Relaxed structures: In0.5625Ga0.4375As/In0.1875Al0.8125As0.75Sb0.25 on InP(001)

Each layer is strained to the substrate's lattice, and an alloy is one quasirandom cell.

A superlattice of the two layers (Al19As42Ga11In18Sb6), relaxed in r2SCAN:
96
Lattice="8.3226 0 0 0 8.3226 0 0 0 35.223" pbc="T T T"
In 0.009 4.22 0.734
Ga 4.154 4.303 0.831
In 4.186 8.153 0.844
In 8.299 8.242 0.75
As 2.152 4.294 2.236
As 6.175 4.212 2.259
As 2.056 8.19 2.352
As 6.267 8.293 2.425
In 2.096 2.122 3.714
Ga 6.227 2.146 3.685
Ga 6.251 6.193 3.741
Ga 2.074 6.194 3.76
As 8.317 6.142 5.113
As 4.17 6.156 5.094
As 4.278 2.176 5.175
As 8.208 2.185 5.155
Ga 4.201 4.198 6.58
Ga 8.285 4.186 6.592
In 4.203 8.297 6.604
In 8.277 8.305 6.619
As 2.087 4.162 7.897
As 6.239 4.263 8.019
As 2.094 0.016 8.113
As 6.224 8.226 8.235
In 6.224 2.144 9.595
In 2.11 2.158 9.591
In 2.105 6.183 9.578
Ga 6.229 6.183 9.581
As 8.218 6.215 11.003
As 0.005 2.096 11.12
As 4.277 6.129 11.089
As 4.169 2.203 11.208
Ga 4.217 4.2 12.631
In 8.275 4.193 12.643
In 4.2 8.296 12.6
In 8.28 8.282 12.613
As 2.185 4.273 14.014
As 2.086 8.223 14.125
As 6.232 0.02 14.25
As 6.145 4.157 14.187
In 2.099 2.13 15.524
Ga 2.115 6.204 15.508
Ga 6.215 2.101 15.619
Ga 6.212 6.236 15.551
As 0.016 6.206 16.852
As 4.148 6.231 16.94
As 8.253 2.121 17.032
As 4.222 2.107 17.085
Al 0.07 8.261 18.23
Al 4.082 8.286 18.315
Al 4.178 4.217 18.401
Al 8.303 4.235 18.351
As 2.059 4.284 19.697
As 2.047 8.196 19.688
As 6.263 4.299 19.77
Sb 6.268 8.212 19.769
In 2.006 2.078 21.119
Al 2.063 6.233 21.217
In 6.35 2.177 21.3
Al 6.253 6.153 21.379
As 0.045 6.221 22.701
As 4.113 6.22 22.679
As 0.087 2.088 22.891
Sb 4.109 2.083 22.877
Al 0.088 8.27 24.148
Al 0.103 4.203 24.165
Al 4.053 4.311 24.243
Al 4.068 8.157 24.223
As 2.055 4.292 25.636
As 2.058 8.192 25.63
Sb 6.258 4.179 25.709
Sb 6.257 8.299 25.706
In 2.078 2.092 27.086
Al 2.057 6.231 27.121
Al 6.24 2.076 27.31
Al 6.258 6.242 27.314
As 0.057 6.233 28.579
As 4.101 6.226 28.554
As 4.187 2.095 28.686
As 8.291 2.089 28.701
Al 4.049 8.281 29.945
Al 0.017 4.216 30.015
Al 4.141 4.206 30.017
Al 0.101 8.271 29.974
As 2.074 4.264 31.391
As 6.247 4.29 31.356
As 2.088 8.197 31.422
Sb 6.223 8.211 31.412
In 2.037 2.08 32.851
In 6.306 2.191 32.916
Al 2.098 6.207 32.923
Al 6.222 6.122 32.991
As 0.007 6.223 34.272
As 4.155 6.124 34.382
As 0.028 2.072 34.496
Sb 4.149 2.161 34.607
